Relaxed structures from a DFT study of O on N's site next to a vacancy of Si in Si2N2O (Cmc21)

They can include metastable forms, forms that only their symmetry keeps from distorting, and reference structures, such as a clean host or a free molecule. Many lattices were held, and may come from another functional. Learned potentials proposed many of the starting structures, and made any amorphous part.

A supercell with the defect (63 N, 33 O and 63 Si atoms, net moment 1 μB), relaxed in HSE06:
159
Lattice="4.4423 8.2515 -9.7118 -4.4423 -8.2515 -9.7118 -13.327 -2.7505 0" pbc="T T T"
N -1.951 -0.684 -18.675
Si -11.776 -3.55 -17.013
Si -7.341 -0.866 -16.959
Si -10.478 -0.799 -17.008
Si -1.586 -0.821 -17.005
O -13.338 -3.896 -16.763
O -8.924 -1.124 -16.663
N -11.438 -2.023 -16.287
N -6.921 0.687 -16.307
N -1.973 0.686 -16.254
N -6.399 -2.1 -16.222
N -2.492 -2.065 -16.241
Si -10.456 -4.503 -14.591
Si -6.002 -1.933 -14.563
Si -2.856 -1.919 -14.569
Si -11.815 -1.806 -14.633
Si -10.455 0.849 -14.586
Si -7.292 0.835 -14.628
Si -1.609 0.853 -14.584
Si -7.3 -4.688 -14.55
O -8.874 1.142 -14.394
O -0.05 1.249 -14.357
O -8.877 -4.32 -14.34
O -4.429 -1.608 -14.322
N -11.426 -3.293 -13.905
N -6.373 -3.441 -13.808
N -2.464 -3.42 -13.81
N -6.918 -0.667 -13.835
N -1.926 -0.67 -13.822
N -10.855 -0.646 -13.818
N -6.396 2.075 -13.839
N -2.537 2.079 -13.82
N -10.963 -5.835 -13.516
Si -11.764 -3.606 -12.276
N -10.939 -5.26 -12.246
Si -10.463 -0.868 -12.154
Si -7.308 -0.813 -12.164
Si -6.018 1.922 -12.161
Si -7.275 -6.377 -12.116
Si -5.993 -3.578 -12.138
Si -2.845 -3.57 -12.142
Si -1.566 -0.831 -12.146
Si -2.883 1.916 -12.147
Si 1.565 4.649 -12.141
Si -1.588 4.665 -12.138
O -13.304 -3.932 -11.909
O -4.416 -3.858 -11.904
O -8.883 -1.131 -11.947
O -4.451 1.577 -11.908
O -0.011 4.33 -11.934
O -8.792 -6.764 -11.67
N -15.257 -7.564 -11.384
N -6.84 -4.864 -11.423
N -11.286 -2.212 -11.374
N -6.427 -2.072 -11.386
N -2.495 -2.058 -11.384
N -10.883 0.619 -11.374
N -6.939 0.686 -11.382
N -1.949 0.673 -11.402
N -6.361 3.427 -11.388
N -2.503 3.413 -11.381
N 1.958 6.152 -11.376
N -11.264 -7.587 -11.224
Si -10.045 -6.147 -10.778
O -9.094 -4.808 -10.102
Si -7.48 -4.738 -9.833
Si -16.186 -10.176 -9.728
Si -14.926 -7.419 -9.705
Si -6.002 -7.425 -9.719
Si -11.744 -1.959 -9.714
Si -6.12 -1.937 -9.697
Si -2.924 -1.933 -9.72
Si -10.475 0.806 -9.712
Si -7.319 0.845 -9.707
Si -1.582 0.811 -9.727
Si -6.005 3.577 -9.711
Si -2.858 3.552 -9.704
Si -1.581 6.278 -9.685
Si 1.563 6.32 -9.707
Si -11.845 -7.58 -9.65
O 0.002 1.128 -9.562
O -4.429 -7.114 -9.461
O -4.519 -1.71 -9.465
O -8.902 1.148 -9.498
O -4.43 3.878 -9.451
O -13.371 -7.122 -9.376
O -0.011 6.646 -9.443
N -10.759 -6.381 -9.126
N -15.276 -8.933 -8.968
N -6.947 -6.178 -8.985
N -6.679 -3.418 -8.964
N -2.526 -3.431 -8.968
N -10.826 -0.709 -8.951
N -1.999 -0.686 -8.963
N -2.491 2.044 -8.951
N -6.927 4.823 -8.965
N -11.503 -9.097 -8.92
O -11.482 -3.331 -8.877
N -6.929 -0.628 -8.895
N -6.416 2.088 -8.925
N -1.901 4.754 -8.942
N 1.936 4.804 -8.95
Si -10.454 -6.315 -7.439
Si -7.321 -6.318 -7.316
Si -11.777 -3.558 -7.294
Si -6.124 -3.559 -7.32
Si -2.937 -3.572 -7.306
Si -10.451 -0.818 -7.269
Si -1.601 -0.842 -7.293
Si -2.859 1.911 -7.277
Si -6.012 1.96 -7.254
Si -1.557 4.647 -7.265
Si 1.582 4.674 -7.271
O -4.529 -3.86 -7.167
Si -7.294 -0.751 -7.205
O -8.895 -6.614 -7.097
O -13.348 -3.895 -7.074
O -8.87 -1.071 -7.001
O -4.441 1.632 -7.038
O 0.017 4.343 -7.002
N -10.855 -4.829 -6.608
N -15.345 -7.559 -6.532
N -6.96 -4.822 -6.527
N -11.368 -2.065 -6.517
N -2.525 -2.079 -6.533
N -6.416 -2.047 -6.501
N -10.8 0.697 -6.512
N -1.956 0.661 -6.521
N -2.474 3.405 -6.507
N -6.386 3.478 -6.518
N -6.885 0.757 -6.376
Si -10.479 -4.681 -4.919
Si -7.339 -4.66 -4.863
Si -2.86 -1.928 -4.852
Si -11.744 -1.91 -4.846
Si -6.012 -1.905 -4.83
Si -10.416 0.838 -4.837
Si -1.571 0.815 -4.85
O -8.915 -4.337 -4.663
Si -7.259 0.904 -4.667
O -4.432 -1.627 -4.606
O 0.002 1.17 -4.618
O -8.846 1.192 -4.517
N -11.384 -3.437 -4.124
N -6.428 -3.413 -4.093
N -2.474 -3.425 -4.091
N -10.793 -0.678 -4.096
N -1.92 -0.7 -4.099
N -2.545 2.029 -4.098
N -6.835 -0.611 -4.021
Si -11.726 -3.587 -2.443
Si -1.536 -0.866 -2.426
Si -10.398 -0.819 -2.422
Si -7.207 -0.756 -2.34
O -13.29 -3.949 -2.193
O -8.816 -1.072 -2.179
N -11.34 -2.073 -1.686
N -1.857 0.65 -1.689
N -6.375 -2.1 -1.645
